Relaxed structures from a DFT study of the gas-phase silylation MoHCp(CO)3 + SiH4 → Mo(SiH3)Cp(CO)3 + H2

They can include metastable forms and fragments. Learned potentials proposed many of the starting structures.

A free molecule (8 C, 8 H, 1 Mo, 3 O and 1 Si atoms, singlet), relaxed in ωB97X-D3(BJ):
21
pbc="F F F"
Mo 0.219 -0.207 -0.446
C -1.284 0.375 1.249
H -1.022 0.986 2.112
C -1.225 -1.048 1.182
H -0.876 -1.708 1.976
C -1.702 -1.45 -0.095
H -1.802 -2.476 -0.446
C -2.065 -0.268 -0.822
H -2.489 -0.236 -1.825
C -1.808 0.854 0.012
H -1.982 1.899 -0.242
C 0.968 1.328 -1.437
O 1.353 2.242 -2.018
C 1.764 -1.277 0.16
O 2.628 -1.932 0.542
C 0.686 -1.113 -2.161
O 0.945 -1.636 -3.147
Si 1.701 1.181 1.077
H 1.139 2.554 1.239
H 1.738 0.587 2.446
H 3.113 1.344 0.642
